Relaxed crystal structures

Mn2SnCl6 (P-31m), relaxed in r2SCAN+U+rVV10:
{"group": "P-31m", "cell": {"a": 6.511, "c": 6.088}, "sites": [["Mn", "2c", "1/3", "2/3", 0], ["Sn", "1b", 0, 0, 0.5], ["Cl", "6k", 0.3598, 0, 0.2351]]}

Sr2MnCl6 (P21/c), relaxed in r2SCAN+U+rVV10:
{"group": "P2_1/c", "cell": {"a": 6.454, "b": 7.562, "c": 11.135, "beta": 123.82}, "sites": [["Sr", "4e", 0.2846, 0.1092, 0.7451], ["Mn", "2a", 0, 0, 0], ["Cl", "4e", 0.1395, 0.0307, 0.2562], ["Cl", "4e", 0.2144, 0.697, 0.0568], ["Cl", "4e", 0.3837, 0.1672, 0.0566]]}

Sr2MnCl6 (P21/c), relaxed in r2SCAN+U:
{"group": "P2_1/c", "cell": {"a": 6.558, "b": 7.596, "c": 11.258, "beta": 123.92}, "sites": [["Sr", "4e", 0.2834, 0.1088, 0.7458], ["Mn", "2a", 0, 0, 0], ["Cl", "4e", 0.1317, 0.0337, 0.2533], ["Cl", "4e", 0.2157, 0.6979, 0.0587], ["Cl", "4e", 0.3803, 0.1653, 0.0578]]}

ZnMnCl4 (Cmcm), relaxed in r2SCAN+U+rVV10:
{"group": "Cmcm", "cell": {"a": 7.09, "b": 10.047, "c": 7.615}, "sites": [["Mn", "4a", 0, 0, 0], ["Zn", "4c", 0, 0.3504, 0.25], ["Cl", "8f", 0, 0.2458, -0.0066], ["Cl", "8g", 0.253, 0.5009, 0.25]]}

CaMnCl4 (P2/c), relaxed in r2SCAN+U+rVV10:
{"group": "P2/c", "cell": {"a": 6.062, "b": 7.323, "c": 6.618, "beta": 92.54}, "sites": [["Ca", "2f", 0.5, 0.661, 0.25], ["Mn", "2e", 0, 0.1418, 0.25], ["Cl", "4g", 0.2302, 0.1035, 0.9389], ["Cl", "4g", 0.249, 0.3838, 0.4048]]}
